Relaxed structures: Li2FeTe2

In Li2FeTe2, the spins of the Fe atoms were started parallel, alternating in sign from one plane of Fe to the next, or absent. Indices refer to the conventional cell of the ordered crystal (P-4m2). The atoms, the lattice and the sizes of the moments relaxed in each state.

Li2FeTe2 (P-4m2), spins ferromagnetic, relaxed in PBE (VASP):
{"group": "P-4m2", "cell": {"a": 4.399, "c": 6.651}, "sites": [["Fe", "1c", 0.5, 0.5, 0.5], ["Li", "1a", 0, 0, 0], ["Li", "1d", 0, 0, 0.5], ["Te", "2g", 0, 0.5, 0.2642]]}

Li2FeTe2 (P-4m2), spins alternating (001) planes, relaxed in PBE (VASP):
{"group": "P-4m2", "cell": {"a": 4.398, "c": 6.633}, "sites": [["Fe", "1c", 0.5, 0.5, 0.5], ["Li", "1a", 0, 0, 0], ["Li", "1d", 0, 0, 0.5], ["Te", "2g", 0, 0.5, 0.7361]]}

Li2FeTe2 (started in P-4m2), spins alternating (100) planes, relaxed in PBE (VASP):
{"group": "Pmm2", "cell": {"a": 4.372, "b": 4.428, "c": 6.617}, "sites": [["Fe", "1d", 0.5, 0.5, 0.5005], ["Li", "1a", 0, 0, 0.0001], ["Li", "1a", 0, 0, 0.4995], ["Te", "1b", 0, 0.5, 0.265], ["Te", "1c", 0.5, 0, 0.735]]}

Li2FeTe2 (P-4m2), spins alternating (110) planes, relaxed in PBE (VASP):
{"group": "P-4m2", "cell": {"a": 4.371, "c": 6.643}, "sites": [["Fe", "1c", 0.5, 0.5, 0.5], ["Li", "1a", 0, 0, 0], ["Li", "1d", 0, 0, 0.5], ["Te", "2g", 0, 0.5, 0.2651]]}

Li2FeTe2 (P-4m2), no spin, relaxed in PBE (VASP):
{"group": "P-4m2", "cell": {"a": 4.269, "c": 6.469}, "sites": [["Fe", "1c", 0.5, 0.5, 0.5], ["Li", "1a", 0, 0, 0], ["Li", "1d", 0, 0, 0.5], ["Te", "2g", 0, 0.5, 0.2754]]}

Li2FeTe2 (P-4m2), no spin, relaxed in revPBE (GPAW):
{"group": "P-4m2", "cell": {"a": 4.322, "c": 6.581}, "sites": [["Fe", "1c", 0.5, 0.5, 0.5], ["Li", "1a", 0, 0, 0], ["Li", "1d", 0, 0, 0.5], ["Te", "2g", 0, 0.5, 0.2778]]}
